Relaxed surfaces of ScMgTa2N4 (P-3m1)

Miller indices refer to the conventional cell with roughly a = 3.0 Å, c = 10.4 Å. A slab's termination, or an adsorbate's site, needn't be the most stable one. Unless it was free, the lattice is the bulk crystal's, which may come from another functional.

A (10-10) slab (4 Mg, 16 N, 4 Sc and 8 Ta atoms), relaxed in r2SCAN:
32
Lattice="3.039 0 0 0 10.5288 0 0 0 26.3046" pbc="T T F"
Ta 1.519 7.803 7.738
N 0 9.179 8.236
N 0 6.521 8.309
Sc 1.519 10.524 9.201
Mg 1.519 5.211 9.32
N 0 1.275 10.034
N 0 3.957 10.124
Ta 0 7.876 10.177
Ta 1.519 2.676 10.868
N 1.519 9.236 10.946
N 1.519 6.616 11.014
Sc 0 0.019 11.844
Mg 0 5.258 11.877
N 1.519 1.307 12.674
N 1.519 3.913 12.675
Ta 1.519 7.902 12.768
Ta 0 2.627 13.537
N 0 6.616 13.63
N 0 9.222 13.631
Mg 1.519 5.271 14.428
Sc 1.519 10.51 14.461
N 0 3.912 15.29
N 0 1.293 15.359
Ta 0 7.852 15.437
Ta 1.519 2.653 16.128
N 1.519 6.572 16.18
N 1.519 9.254 16.27
Mg 0 5.317 16.984
Sc 0 0.005 17.104
N 1.519 4.008 17.995
N 1.519 1.35 18.068
Ta 0 2.725 18.567

A (0001) slab (2 Mg, 8 N, 2 Sc and 4 Ta atoms), relaxed in r2SCAN:
16
Lattice="3.039 0 0 0 5.2637 0 0 0 25.4288" pbc="T T F"
Mg 0 0 7.674
N 1.519 0.843 8.766
N 0 3.603 8.865
Ta 0 1.825 10.001
Ta 1.519 4.348 10.069
N 1.519 0.883 11.361
N 0 3.501 11.43
Sc 0 0.014 12.693
Sc 1.519 2.618 12.735
N 1.519 4.395 13.999
N 0 1.749 14.067
Ta 1.519 0.807 15.428
Ta 0 3.548 15.36
N 1.519 4.293 16.563
N 0 1.789 16.663
Mg 1.519 2.632 17.754

A (10-11) slab (5 Mg, 20 N, 5 Sc and 10 Ta atoms), relaxed in r2SCAN with the first 16 atoms held:
40
Lattice="3.039 0 0 1.5195 10.8528 0 0 0 28.6306" pbc="T T F"
N 3.039 4.701 11.924
N 1.519 10.006 12.346
Mg 1.519 3.193 12.451
N 3.039 7.232 12.557
N 3.039 1.684 12.978
Ta 1.519 0.236 13.521
Sc 1.519 8.3 13.728
Ta 3.039 5.51 13.935
N 1.519 4.063 14.477
N 3.039 9.368 14.899
Mg 3.039 2.554 15.004
N 1.519 6.593 15.11
N 1.519 1.046 15.532
Ta 1.519 10.451 16.074
Sc 3.039 7.662 16.281
Ta 1.519 4.872 16.488
N 3.039 8.22 7.718
Sc 1.519 9.404 8.52
Ta 3.039 6.781 8.978
N 1.519 5.361 9.266
N 3.039 10.596 9.764
Mg 3.039 3.834 9.932
N 1.519 7.874 10.052
N 1.519 2.331 10.457
Ta 3.039 0.928 10.857
Sc 3.039 8.991 11.192
Ta 1.519 6.148 11.438
N 3.039 3.38 17.02
Mg 1.519 1.857 17.479
N 1.519 8.697 17.503
N 3.039 5.928 17.708
N 3.039 0.427 18.084
Ta 3.039 9.825 18.581
Ta 3.039 4.059 18.928
Sc 1.519 6.941 18.95
N 1.519 2.854 19.583
Mg 3.039 1.326 20.076
N 3.039 8.123 20.117
N 3.039 10.724 20.714
Ta 1.519 9.316 20.954

A (10-12) slab (5 Mg, 20 N, 5 Sc and 10 Ta atoms), relaxed in r2SCAN:
40
Lattice="3.039 0 0 0 11.7712 0 0 0 27.0665" pbc="T T F"
N 0 7.054 7.58
N 1.519 3.941 8.547
Sc 1.519 8.103 8.524
Ta 0 5.418 8.564
Mg 0 2.411 8.858
N 1.519 0.662 8.976
Ta 0 11.171 9.351
N 1.519 6.264 9.82
N 0 9.07 10.072
Ta 1.519 4.273 10.85
N 0 2.723 11.009
Sc 0 7.134 11.148
Mg 1.519 1.226 11.292
N 0 11.38 11.364
Ta 1.519 9.803 11.518
N 0 5.103 12.177
N 1.519 7.854 12.516
Ta 0 3.121 13.17
N 1.519 1.575 13.407
Mg 0 0.001 13.533
Sc 1.519 5.887 13.533
N 1.519 10.199 13.66
Ta 0 8.653 13.897
N 1.519 3.92 14.55
N 0 6.671 14.889
Ta 1.519 1.971 15.548
N 0 0.393 15.702
Mg 1.519 10.548 15.774
Sc 0 4.64 15.918
N 0 9.05 16.057
Ta 1.519 7.501 16.216
N 0 2.704 16.995
N 1.519 5.51 17.247
Ta 0 0.603 17.715
N 1.519 11.112 18.09
Mg 0 9.363 18.208
Sc 1.519 3.671 18.542
Ta 0 6.356 18.502
N 1.519 7.832 18.52
N 0 4.72 19.486

A (10-13) slab (10 Mg, 40 N, 10 Sc and 20 Ta atoms), relaxed in r2SCAN:
80
Lattice="6.0779 0 0 1.5195 13.1603 0 0 0 25.4278" pbc="T T F"
Sc 6.078 0.134 7.556
N 4.557 10.644 8.124
N 1.519 10.931 8.106
N 3.042 3.986 8.227
N 6.078 4.186 8.446
Ta 1.452 2.788 8.513
Ta 4.629 2.784 8.513
Mg 1.497 5.891 8.535
Mg 4.579 5.866 8.546
N 3.016 7.446 8.506
N 6.102 7.467 8.499
Ta 4.558 8.888 8.794
Ta 1.516 8.986 8.775
N 1.519 0.596 8.859
N 4.562 0.595 8.862
Sc 3.09 11.58 9.373
Sc 6.027 11.581 9.375
N 3.019 9.463 10.19
N 6.097 9.469 10.189
Ta 3.037 1.024 10.377
Ta 6.08 1.045 10.437
N 1.524 2.649 10.518
N 4.554 2.645 10.519
Mg 3.039 4.239 10.727
Mg 6.078 4.266 10.73
N 1.527 5.787 10.708
N 4.55 5.786 10.706
Ta 3.027 7.335 10.818
Ta 6.089 7.336 10.824
N 1.519 12.117 10.987
N 4.559 12.104 10.979
Sc 4.558 10.032 11.666
Sc 1.52 10.064 11.665
N 1.518 7.897 12.288
N 4.56 7.894 12.289
Ta 3.043 12.65 12.497
Ta 6.074 12.642 12.508
N 3.04 1.041 12.559
N 6.078 1.046 12.58
Mg 1.519 2.633 12.714
Mg 4.558 2.633 12.714
N 3.039 4.22 12.847
N 6.077 4.225 12.869
Ta 1.515 5.776 12.931
Ta 4.562 5.783 12.92
N 3.041 10.529 13.14
N 6.076 10.532 13.138
Sc 3.039 8.362 13.763
Sc 6.078 8.394 13.761
N 3.039 6.309 14.441
N 6.077 6.322 14.449
Ta 1.532 11.091 14.61
Ta 4.547 11.09 14.604
Mg 3.039 0.999 14.698
Mg 6.078 1.027 14.701
N 3.031 12.639 14.72
N 6.086 12.64 14.722
N 1.515 2.617 14.91
N 4.563 2.62 14.909
Ta 3.037 4.221 14.99
Ta 6.08 4.241 15.05
N 1.539 8.963 15.238
N 4.539 8.957 15.238
Sc 1.469 6.846 16.055
Sc 4.609 6.845 16.053
N 1.52 4.669 16.568
N 4.555 4.671 16.566
Ta 6.078 9.538 16.634
Ta 3.042 9.44 16.653
Ta 1.587 2.477 16.915
Ta 4.488 2.482 16.915
N 1.543 10.98 16.922
N 4.535 10.959 16.929
Mg 3.061 12.535 16.893
Mg 6.057 12.56 16.882
N 3.039 1.079 16.982
N 6.075 1.28 17.201
N 3.04 7.495 17.322
N 6.079 7.781 17.304
Sc 3.039 5.132 17.871
